Relaxed structures: I4/mmm In(110) on R-3m LiPb(10-11)

9 cells of In(110) on 8 of LiPb(10-11), with [1-1-1] along [1-210]; the film is strained by +0.4% and −0.6% in the plane and +0.5% along its normal. The learned potential PET-MAD placed the film on the substrate, for up to three pairs of terminations. DFT then relaxed up to 6 Å on each side of the interface, with the rest of the substrate held and the rest of the film rigid, and the same atoms of each slab alone.

The interface (In45Li32Pb32), relaxed in r2SCAN+rVV10:
109
Lattice="-7.0233 7.0423 0 -7.0613 -7.0423 0 0 0 38.4" pbc="T T F"
Pb -8.803 -5.262 7.44
Pb -5.282 -5.262 7.44
Pb -12.314 -1.741 7.44
Pb -8.793 -1.741 7.44
Pb -5.272 -1.741 7.44
Pb -1.751 -1.741 7.44
Pb -8.784 1.781 7.44
Pb -5.263 1.781 7.44
Li -7.042 -7.02 9.184
Li -10.553 -3.499 9.184
Li -7.032 -3.499 9.184
Li -3.511 -3.499 9.184
Li -10.544 0.022 9.184
Li -7.023 0.022 9.184
Li -3.502 0.022 9.184
Li -7.013 3.543 9.184
Pb -8.798 -5.261 10.79
Pb -5.277 -5.261 10.79
Pb -12.31 -1.74 10.79
Pb -8.789 -1.74 10.79
Pb -5.267 -1.74 10.79
Pb -1.746 -1.74 10.79
Pb -8.779 1.782 10.79
Pb -5.258 1.782 10.79
Li -7.042 -7.023 12.537
Li -10.554 -3.502 12.537
Li -7.033 -3.502 12.537
Li -3.512 -3.502 12.537
Li -10.544 0.019 12.537
Li -7.023 0.019 12.537
Li -3.502 0.019 12.537
Li -7.014 3.54 12.537
Pb -8.803 -5.268 14.297
Pb -5.282 -5.267 14.297
Pb -12.315 -1.746 14.297
Pb -8.793 -1.746 14.297
Pb -5.272 -1.746 14.297
Pb -1.751 -1.746 14.297
Pb -8.784 1.775 14.297
Pb -5.263 1.775 14.297
Li -7.082 -3.506 16.02
Li -14.035 0 16.019
Li -10.592 0.043 16.016
Li -6.959 0.038 16.039
Li -10.504 3.499 16.016
Li -7.011 3.513 16.015
Li -3.514 3.483 16.036
Li -3.59 0.069 16.056
Pb -8.84 -1.676 17.694
Pb -1.785 -1.69 17.702
Pb -5.331 -5.195 17.766
Pb -5.253 -1.818 17.769
Pb -8.682 1.713 17.789
Pb -1.761 1.707 17.793
Pb -5.233 5.179 17.786
Pb -5.346 1.9 18.005
Li -13.948 -0.06 19.337
Li -10.426 3.419 19.341
Li -10.639 0.079 19.376
Li -7.162 -3.47 19.465
Li -7.089 -0.192 19.524
Li -3.588 -0.018 19.513
Li -10.34 -3.341 19.573
Li -7.29 3.782 19.672
In -5.157 -1.925 21.072
In -1.703 1.547 21.076
In -12.285 1.685 21.457
In -7.549 1.604 21.703
In -5.173 3.823 21.745
In -9.695 -0.939 21.895
In -7.305 6.036 22.027
In -9.595 3.844 22.062
In -7.556 -3.112 22.451
In -4.295 0.659 22.528
In -10.117 -3.925 24.079
In -6.766 -0.531 24.055
In -7.143 -5.8 24.23
In -4.862 -3.47 24.243
In -11.813 -1.124 24.258
In -9.553 1.192 24.259
In -7.19 3.591 24.287
In -2.524 -1.02 24.37
In -7.199 -3.468 26.662
In -9.54 -1.121 26.662
In -4.845 -1.121 26.662
In -11.881 1.227 26.662
In -7.186 1.227 26.662
In -2.491 1.227 26.662
In -9.527 3.574 26.662
In -4.832 3.574 26.662
In -7.173 5.921 26.662
In -7.204 -5.821 29.009
In -9.545 -3.474 29.009
In -4.85 -3.474 29.009
In -11.886 -1.126 29.009
In -7.191 -1.126 29.009
In -2.496 -1.126 29.009
In -9.532 1.221 29.009
In -4.838 1.221 29.009
In -7.179 3.569 29.009
In -7.197 -3.47 31.356
In -9.539 -1.122 31.356
In -4.844 -1.122 31.356
In -11.88 1.225 31.356
In -7.185 1.225 31.356
In -2.49 1.225 31.356
In -9.526 3.573 31.356
In -4.831 3.573 31.356
In -7.172 5.92 31.356

The strained slab of I4/mmm In(110) alone (In45), relaxed in r2SCAN+rVV10:
45
Lattice="-7.0233 7.0423 0 -7.0613 -7.0423 0 0 0 22.4" pbc="T T F"
In -7.321 -3.398 6.35
In -9.66 -1.051 6.347
In -4.961 -1.055 6.347
In -12 1.299 6.348
In -7.302 1.293 6.345
In -2.609 1.294 6.347
In -9.64 3.642 6.348
In -4.948 3.641 6.348
In -7.289 5.99 6.346
In -7.321 -5.744 8.81
In -9.662 -3.395 8.811
In -4.966 -3.394 8.81
In -2.61 -1.05 8.809
In -12.003 -1.047 8.809
In -7.309 -1.047 8.809
In -9.648 1.301 8.81
In -4.952 1.296 8.81
In -7.29 3.645 8.809
In -7.308 -3.387 11.195
In -9.649 -1.039 11.195
In -4.954 -1.039 11.195
In -11.99 1.308 11.195
In -7.295 1.308 11.195
In -2.6 1.308 11.195
In -9.636 3.656 11.195
In -4.941 3.656 11.195
In -7.282 6.003 11.195
In -7.313 -5.739 13.541
In -9.654 -3.392 13.541
In -4.959 -3.392 13.541
In -11.995 -1.044 13.541
In -7.3 -1.044 13.541
In -2.605 -1.044 13.541
In -9.641 1.303 13.541
In -4.947 1.303 13.541
In -7.288 3.65 13.541
In -7.306 -3.388 15.889
In -9.648 -1.04 15.889
In -4.953 -1.04 15.889
In -11.989 1.307 15.889
In -7.294 1.307 15.889
In -2.599 1.307 15.889
In -9.635 3.654 15.889
In -4.94 3.654 15.889
In -7.281 6.002 15.889

The interface (In45Li32Pb32), relaxed in r2SCAN+rVV10:
109
Lattice="-7.0233 7.0423 0 -7.0613 -7.0423 0 0 0 38.4" pbc="T T F"
Li -7.034 -7.012 7.191
Li -10.545 -3.491 7.191
Li -7.024 -3.491 7.191
Li -3.503 -3.491 7.191
Li -10.536 0.03 7.191
Li -7.015 0.03 7.191
Li -3.494 0.03 7.191
Li -7.005 3.551 7.191
Pb -8.79 -5.251 8.671
Pb -5.269 -5.251 8.671
Pb -12.302 -1.73 8.671
Pb -8.781 -1.73 8.671
Pb -5.26 -1.73 8.671
Pb -1.739 -1.73 8.671
Pb -8.771 1.791 8.671
Pb -5.25 1.791 8.671
Li -7.031 -7.013 10.414
Li -10.543 -3.492 10.414
Li -7.021 -3.492 10.414
Li -3.5 -3.492 10.414
Li -10.533 0.029 10.414
Li -7.012 0.029 10.414
Li -3.491 0.029 10.414
Li -7.002 3.55 10.414
Pb -8.793 -5.258 12.141
Pb -5.272 -5.258 12.141
Pb -12.305 -1.737 12.141
Pb -8.784 -1.737 12.141
Pb -5.263 -1.737 12.141
Pb -1.742 -1.737 12.141
Pb -8.774 1.784 12.141
Pb -5.253 1.784 12.141
Li -7.042 -7.023 13.902
Li -10.554 -3.502 13.902
Li -7.033 -3.502 13.902
Li -3.512 -3.502 13.902
Li -10.544 0.019 13.902
Li -7.023 0.019 13.902
Li -3.502 0.019 13.902
Li -7.014 3.54 13.902
Pb -8.799 -5.266 15.592
Pb -12.3 -1.728 15.608
Pb -8.793 -1.747 15.6
Pb -5.269 -1.74 15.613
Pb -1.754 -1.726 15.59
Pb -12.305 1.771 15.602
Pb -8.792 1.766 15.589
Pb -5.244 1.767 15.591
Li -7.069 -6.992 17.343
Li -10.525 -3.532 17.337
Li -7.057 -3.534 17.342
Li -10.535 0.024 17.341
Li -7.045 0.016 17.309
Li -10.538 3.52 17.307
Li -7.027 3.523 17.268
Li -3.477 0.041 17.352
Pb -5.272 -1.749 19.136
Pb -5.271 5.27 19.118
Pb -8.793 -1.734 19.198
Pb -12.285 1.77 19.211
Pb -8.767 1.791 19.236
Pb -5.301 1.775 19.168
Pb -8.766 5.258 19.155
Pb -8.82 -5.275 19.345
In -6.868 3.719 21.517
In -4.251 -3.258 21.722
In -6.823 -0.642 21.687
In -11.356 -0.702 21.844
In -6.823 -5.554 21.919
In -9.178 -3.217 21.921
In -2.107 -0.718 22.015
In -4.287 1.496 22.055
In -9.163 1.464 22.272
In -6.741 -3.136 24.087
In -6.71 6.186 24.234
In -4.477 3.937 24.255
In -4.499 -0.928 24.365
In -6.679 1.533 24.412
In -9.053 3.948 24.406
In -9.078 -0.951 24.499
In -11.568 1.56 24.515
In -2.021 1.559 24.577
In -6.783 -5.541 26.922
In -9.124 -3.193 26.922
In -4.429 -3.193 26.922
In -11.465 -0.846 26.922
In -6.77 -0.846 26.922
In -2.076 -0.846 26.922
In -9.112 1.502 26.922
In -4.417 1.502 26.922
In -6.758 3.849 26.922
In -6.776 -3.199 29.268
In -9.117 -0.851 29.268
In -4.422 -0.851 29.268
In -11.458 1.496 29.268
In -6.763 1.496 29.268
In -2.068 1.496 29.268
In -9.104 3.844 29.268
In -4.409 3.844 29.268
In -6.75 6.191 29.268
In -6.782 -5.542 31.616
In -9.123 -3.195 31.616
In -4.428 -3.195 31.616
In -11.464 -0.847 31.616
In -6.769 -0.847 31.616
In -2.074 -0.847 31.616
In -9.11 1.5 31.616
In -4.415 1.5 31.616
In -6.757 3.848 31.616
